Relaxed structures from a DFT study of a Si vacancy near the interface of Si3N4 on Si(001)

They can include metastable forms and reference structures, such as a clean host or a free molecule. Learned potentials proposed many of the starting structures, and made any amorphous part.

A periodic cell (H36N144Si325, charge +2), relaxed in HSE06:
505
Lattice="11.5491 11.5491 0 -11.5491 11.5491 0 0.5542 0.4135 28.1478" pbc="T T T"
Si 6.543 8.945 0
N 6.552 10.629 0.11
N -5.119 10.738 0.082
H -4.218 14.105 0.073
N -4.573 15.069 0.101
N 6.955 15.129 0.06
N -0.081 16.552 0.123
H 0.149 17.53 0.244
N 0.105 4.669 0.357
N -7.499 12.178 0.503
N -7.41 15.334 0.452
N 4.079 15.472 0.468
N 4.158 11.741 0.576
Si -8.429 13.975 0.724
H 0.575 5.467 0.764
Si -1.814 12.016 0.805
Si 9.729 11.954 0.774
H 2.293 6.738 0.934
Si -1.845 19.995 0.937
Si -1.529 4.467 1.023
Si -1.865 8.543 0.957
Si -1.578 16.114 0.976
Si 2.527 14.965 1.142
Si -9.095 11.393 1.175
Si 2.562 11.452 1.233
Si -5.81 15.382 1.246
Si 5.689 15.372 1.205
Si 2.822 19.211 1.323
Si 5.657 11.411 1.403
Si -5.943 11.566 1.398
Si -6.347 7.87 1.53
Si 5.283 7.858 1.603
Si 2.981 7.434 2.06
Si -1.641 2.322 2.223
Si -1.56 13.931 2.216
Si -1.786 6.406 2.301
Si 2.153 17.164 2.349
Si -1.738 17.945 2.367
Si -5.65 5.842 2.491
Si -1.908 10.239 2.508
Si 9.646 10.185 2.458
Si -5.58 17.398 2.528
Si -9.357 9.561 2.578
Si -5.534 13.534 2.639
Si 5.995 13.476 2.564
Si 2.183 9.592 2.666
Si -9.326 13.279 2.675
Si 2.284 13.306 2.707
Si -5.885 9.76 2.875
Si 5.754 9.716 2.963
Si 0.17 2.183 3.737
Si 8.016 13.696 3.741
Si 0.219 17.617 3.699
Si 0.114 21.453 3.741
Si -3.673 6.057 3.785
Si 4.004 6.07 3.833
Si 0.103 9.94 3.799
Si -3.473 13.726 3.75
Si 0.223 13.719 3.787
Si -3.607 17.608 3.788
Si -3.758 9.906 3.921
Si 3.988 17.35 3.888
Si -0.239 6.168 4.04
Si 7.861 9.873 3.965
Si -7.449 13.504 4.031
Si 4.157 13.514 4.053
Si -7.707 9.78 4.23
Si 3.886 9.829 4.273
Si -3.633 4.081 5.117
Si 0.176 4.107 5.126
Si 3.941 4.061 5.146
Si -3.612 15.649 5.128
Si 0.188 15.679 5.112
Si 0.194 19.498 5.133
Si 0.186 0.257 5.17
Si -3.708 7.932 5.213
Si 7.884 7.908 5.247
Si -3.65 11.841 5.241
Si 0.174 11.821 5.222
Si 0.167 8.065 5.256
Si 7.909 11.83 5.251
Si 4.052 15.508 5.298
Si 3.963 19.282 5.311
Si 4.031 7.825 5.406
Si -7.54 11.721 5.506
Si 4.034 11.75 5.534
Si -1.758 4.082 6.538
Si -5.6 15.65 6.466
Si -1.715 15.627 6.527
Si 2.061 4.086 6.561
Si -5.615 7.867 6.597
Si -1.801 7.91 6.604
Si -1.737 11.76 6.616
Si 9.835 11.753 6.598
Si 2.068 15.609 6.564
Si 6.014 15.6 6.571
Si -1.712 19.433 6.553
Si 2.038 19.426 6.611
Si 2.066 7.892 6.662
Si 5.997 7.896 6.658
Si -9.534 11.782 6.687
Si -5.534 11.77 6.69
Si 2.028 11.792 6.707
Si 6.038 11.766 6.717
Si -1.727 2.163 7.93
Si 5.967 5.95 7.948
Si -1.738 13.729 7.93
Si -5.605 13.763 7.931
Si -1.725 17.521 7.938
Si 2.041 2.189 7.975
Si -5.577 5.958 7.958
Si -1.744 5.976 7.95
Si 2.056 5.966 7.978
Si -9.474 9.795 7.974
Si -5.574 9.785 7.975
Si -1.747 9.823 7.991
Si 2.082 9.817 8.005
Si 6.002 9.803 8.02
Si 9.827 9.793 7.954
Si 2.043 13.74 8
Si 5.989 13.726 8.001
Si 2.062 17.51 7.958
Si -3.67 5.971 9.326
Si 0.16 5.961 9.346
Si 4.019 5.98 9.291
Si -7.526 9.798 9.306
Si 4.035 9.801 9.329
Si -7.542 13.736 9.286
Si -3.667 13.748 9.289
Si 4.013 13.728 9.307
Si 7.917 13.727 9.333
Si -3.659 17.51 9.304
Si 0.171 17.504 9.339
Si 4.013 17.529 9.287
Si 0.147 2.181 9.351
Si -3.678 9.77 9.358
Si 0.175 9.774 9.372
Si 7.915 9.773 9.362
Si 0.139 13.725 9.358
Si 0.18 21.316 9.356
Si 0.175 0.199 10.626
Si -7.53 11.761 10.587
Si -3.674 11.779 10.592
Si 0.169 11.754 10.639
Si 4.023 11.761 10.61
Si 7.906 11.76 10.622
Si -3.664 4.089 10.729
Si 0.168 4.086 10.748
Si 4 4.093 10.683
Si -3.678 7.844 10.749
Si 7.875 7.834 10.736
Si 4.019 7.866 10.709
Si -3.669 15.638 10.716
Si 0.17 15.634 10.747
Si 4.004 15.643 10.686
Si 0.183 19.386 10.749
Si 4.018 19.417 10.699
Si 0.18 7.842 10.758
Si -5.605 11.794 11.922
Si 5.957 11.79 11.932
Si -1.761 11.7 11.958
Si 9.812 11.694 11.976
Si -9.44 11.773 11.954
Si 2.107 11.771 11.967
Si -5.633 15.652 12.045
Si -1.747 4.092 12.1
Si 2.113 4.099 12.099
Si -5.633 7.845 12.105
Si -1.753 7.802 12.113
Si 2.123 7.844 12.129
Si 5.925 7.843 12.103
Si -1.751 15.637 12.091
Si 2.114 15.644 12.099
Si 5.916 15.65 12.051
Si -1.751 19.344 12.105
Si 2.122 19.393 12.122
Si -1.755 9.781 13.348
Si -5.571 9.888 13.274
Si 2.076 9.869 13.336
Si 5.981 9.882 13.281
Si -1.741 13.626 13.268
Si 9.814 13.628 13.274
Si -5.666 13.693 13.316
Si 5.887 13.69 13.322
Si 2.077 21.42 13.324
Si 2.147 2.119 13.351
Si 9.797 9.77 13.353
Si 2.149 13.668 13.358
Si -1.745 5.935 13.6
Si 2.141 5.944 13.608
Si 5.883 5.926 13.564
Si -1.747 17.48 13.593
Si 2.143 17.492 13.602
Si 5.884 17.476 13.565
Si -3.693 13.581 14.527
Si 7.86 13.582 14.532
Si 0.184 2.036 14.597
Si -7.502 10.029 14.566
Si 4.049 10.024 14.576
Si 0.18 13.578 14.594
Si -3.684 9.748 14.673
Si 7.865 9.747 14.681
Si 0.156 9.788 14.712
Si 0.162 21.333 14.707
Si 4.027 13.747 14.795
Si -7.524 13.751 14.79
Si -3.734 5.854 14.925
Si -3.735 17.402 14.921
Si 0.213 5.934 14.991
Si 0.213 17.476 14.983
Si 4.026 5.93 15.117
Si 4.026 17.477 15.114
Si -3.695 11.728 15.915
Si 7.851 11.73 15.922
Si -7.432 8.223 15.964
Si 4.115 8.222 15.979
Si 0.097 11.73 16.02
Si 11.644 11.73 16.012
Si 0.172 3.798 16.102
Si -3.774 7.878 16.144
Si 7.769 7.873 16.149
Si -7.537 11.833 16.12
Si 4.014 11.83 16.128
Si -3.682 15.296 16.078
Si 0.173 15.342 16.097
Si 7.868 15.296 16.084
Si 0.287 7.987 16.247
Si 0.291 19.53 16.235
Si -7.554 15.358 16.573
Si 4 15.358 16.575
H -1.932 9.812 17.133
H 9.622 9.809 17.116
Si -1.75 3.152 17.285
Si -1.807 8.321 17.309
Si -1.861 12.228 17.28
Si 9.69 12.231 17.277
Si -1.749 14.697 17.278
Si -1.803 19.867 17.292
Si 2.353 8.678 17.404
Si -5.518 11.7 17.371
Si 6.031 11.704 17.385
Si -9.559 11.785 17.392
Si 1.995 11.782 17.402
Si 2.355 20.224 17.386
Si -5.645 8.53 17.454
Si 5.901 8.531 17.471
Si -5.38 14.764 17.639
Si 6.173 14.764 17.649
Si 1.811 3.306 17.733
Si 1.816 14.853 17.729
N -5.467 10.133 18.16
N 6.087 10.136 18.168
N -9.44 10.24 18.243
N 2.113 10.242 18.262
N -5.261 13.098 18.435
N 1.623 1.638 18.471
N 6.284 13.101 18.456
N 1.636 13.187 18.475
N 2.774 18.976 18.536
N 2.768 7.434 18.559
N -5.9 7.371 18.722
H -5.166 6.673 18.798
H 6.382 6.698 18.845
N 5.642 7.386 18.755
N -1.739 3.982 18.879
N 1.338 4.512 18.948
H 0.038 7.198 18.893
H -4.734 10.096 18.875
H 6.828 10.099 18.877
N -1.738 15.528 18.87
N -4.899 15.874 18.943
N 6.657 15.876 18.949
N 1.344 16.065 18.936
H 0.041 18.732 18.873
N 4.017 5.095 19.441
Si 4.172 6.829 19.424
N -0.404 9.878 19.438
Si -1.604 11.145 19.396
Si 9.938 11.139 19.387
N 4.025 16.636 19.431
Si 4.18 18.371 19.396
N -0.411 21.422 19.427
Si 1.355 7.333 19.549
Si 1.36 18.871 19.523
Si -1.712 8.708 19.62
Si -1.718 20.248 19.6
Si -3.317 4.057 19.677
Si -3.321 15.597 19.662
Si -0.214 4.231 19.763
Si 1.255 10.141 19.797
Si -0.21 15.782 19.752
Si 1.25 21.685 19.773
Si 0.786 1.357 20.036
Si 0.8 12.91 20.041
N -2.778 10.069 20.131
N 8.762 10.058 20.107
N -0.858 12.413 20.211
N 10.678 12.4 20.219
Si -5.13 13.228 20.191
Si 6.418 13.237 20.215
Si -6.179 15.84 20.185
Si 5.376 15.843 20.19
Si 2.47 4.887 20.265
Si 2.479 16.432 20.259
H -1.477 13.192 20.401
H 10.058 13.179 20.409
N 1.639 20.269 20.54
N 1.638 8.725 20.569
N -3.725 14.155 20.608
N 7.823 14.169 20.624
N 0.51 2.909 20.665
N -6.453 14.235 20.665
N 5.107 14.248 20.703
N 0.526 14.468 20.655
N 1.737 6.321 20.822
N -9.947 11.523 20.782
N 1.606 11.53 20.805
N 1.749 17.871 20.804
H -7.542 10.211 20.872
H 3.993 10.214 20.886
N -2.233 7.756 20.995
H 6.121 8.67 21.009
N -2.251 19.291 20.967
N -3.149 5.043 21.092
H -5.405 8.64 21.07
N -3.157 16.578 21.076
N 4.148 7.147 21.206
N 4.165 18.709 21.172
N -0.595 5.051 21.272
N -0.595 16.601 21.259
Si 2.57 7.7 21.547
N -5.563 12.092 21.472
N 5.993 12.107 21.502
Si 2.586 19.254 21.511
H -5.014 5.774 21.599
Si -3.181 9.209 21.601
Si 8.345 9.192 21.57
H -5.032 17.303 21.623
Si -1.944 6.142 21.686
N -4.907 9.217 21.744
N 6.621 9.218 21.706
N -5.778 16.622 21.676
N 5.791 16.643 21.665
Si -1.955 17.679 21.664
N 3.083 4.359 21.817
N 3.102 15.923 21.815
N -7.555 10.375 21.878
N 3.993 10.383 21.891
Si -0.302 3.477 22.046
Si -0.284 15.028 22.037
Si -3.238 15.119 21.982
Si 8.306 15.134 22
Si -6.67 13.324 22.109
Si 4.275 5.674 22.227
Si -8.898 11.449 22.2
Si 2.661 11.465 22.226
Si 4.89 13.334 22.154
Si 4.297 17.248 22.209
Si -5.847 10.563 22.279
Si 5.706 10.565 22.278
N -1.764 2.756 22.377
N -8.38 13.1 22.36
N 3.178 13.115 22.366
N -1.748 14.311 22.361
H 0.042 20.232 22.432
H 0.074 8.715 22.516
H 10.934 11.576 22.72
Si 2.493 3.086 22.827
H -0.511 11.569 22.8
Si 2.517 14.651 22.832
N -0.249 19.47 23.032
N -0.23 7.936 23.086
N 2.406 8.024 23.144
N 2.421 19.569 23.107
N 0.815 3.059 23.23
N -2.567 9.529 23.238
N 8.943 9.499 23.208
N 0.834 14.586 23.218
N -2.258 6.411 23.42
N -2.285 17.943 23.393
N -9.499 10.773 23.741
N 10.83 11.493 23.73
N -6.06 13.594 23.732
N -3.533 15.331 23.698
N 8.017 15.347 23.719
Si -1.729 8.072 23.839
N 2.1 10.819 23.799
N -0.644 11.522 23.808
N -3.302 12.472 23.82
N 5.446 13.565 23.814
Si -1.75 19.598 23.792
N 4.206 5.891 23.947
N 8.214 12.477 23.855
Si -2.416 13.945 23.882
Si 9.113 13.939 23.897
N 4.249 17.488 23.925
Si 1.1 18.927 23.909
Si 1.105 7.392 23.985
N -5.52 10.821 24.007
N 6.056 10.797 23.995
Si 9.187 11.04 24.142
N 1.377 17.297 24.105
N 1.339 5.755 24.227
Si -2.302 11.069 24.165
H 4.418 7.892 24.269
Si 2.66 9.228 24.314
Si 2.637 20.762 24.282
N 3.071 3.477 24.377
Si -4.938 12.43 24.378
Si 6.583 12.409 24.436
N 3.098 15.06 24.376
H 4.397 19.462 24.366
Si -3.118 5.31 24.489
Si -3.152 16.85 24.464
H 0.631 16.78 24.559
H 0.594 5.27 24.714
N 4.29 8.8 24.705
N -7.285 8.852 24.736
Si 2.858 16.733 24.747
Si 0.724 22.992 24.668
Si 0.448 2.693 24.841
Si 2.824 5.14 24.803
Si 0.811 11.529 24.766
Si 0.459 14.279 24.84
N -4.469 6.271 24.922
N -4.516 17.796 24.896
Si 5.494 5.567 25.026
Si -7.062 14.283 24.981
Si 5.525 17.169 25.026
N -1.259 2.498 25.065
N -1.253 14.051 25.062
Si 4.48 14.323 25.068
N 1.403 8.435 25.348
Si 5.554 9.746 25.276
Si -5.994 9.768 25.309
N 1.382 19.943 25.295
N 1.28 1.357 25.402
N 1.313 13.017 25.535
N -1.488 19.888 25.523
N -1.463 8.4 25.573
N -2.737 10.85 25.848
N 8.779 10.79 25.822
N -6.306 15.598 25.782
N 5.254 15.668 25.793
N 0.416 15.606 25.923
N 0.458 3.919 26.05
N -2.352 4.889 26.013
N -2.412 16.433 25.998
N 0.336 10.717 26.143
N -4.922 12.588 26.127
N -7.581 13.043 26.061
N 0.253 22.203 26.065
N 6.582 12.535 26.181
Si -1.231 15.259 26.24
Si 0.069 20.524 26.204
Si -1.224 3.66 26.285
N -4.566 8.847 26.281
N 6.963 8.797 26.281
Si 0.105 9.043 26.263
Si 8.8 9.182 26.327
N 3.944 13.252 26.314
Si 6.766 7.023 26.446
Si -2.735 9.245 26.36
Si -4.747 7.063 26.459
N 4.769 10.546 26.532
N 2.841 16.866 26.491
N 2.845 5.216 26.559
N 5.206 6.428 26.597
N 5.228 18.047 26.583
N -6.704 10.508 26.675
Si -9.179 12.985 26.706
H -7.632 10.154 26.863
Si -6.42 12.168 26.922
Si 2.33 13.239 26.939
H 4.016 10.029 26.958
Si 8.007 11.904 27.007
Si -3.529 11.966 27.007
Si 5.053 12.152 26.998
Si 4.474 4.968 27.079
Si 4.466 16.591 27.071
Si 1.453 16.095 27.166
Si 1.567 4.306 27.269
H -1.323 14.784 27.622
N 2.356 2.83 27.74
H -1.392 3.195 27.662
Si -2.866 5.122 27.678
N -3.679 6.615 27.686
Si -2.905 16.639 27.673
N -3.755 18.109 27.698
Si 0.423 22.53 27.743
Si 0.447 11.082 27.815
N -9.471 11.655 27.85
N 9.064 12.818 27.871
N -2.515 12.856 27.934
N 2.099 14.703 27.941
N 8.824 8.981 28.043
N 0.027 9.276 28.029
N 2.048 11.853 28
N 0.025 20.744 27.971
H -3.164 7.374 28.115
N -2.759 9.104 28.083
Si -4.509 9.435 28.14
H 7.809 14.567 28.114
H -3.179 18.859 28.07
H 2.97 19.844 28.056
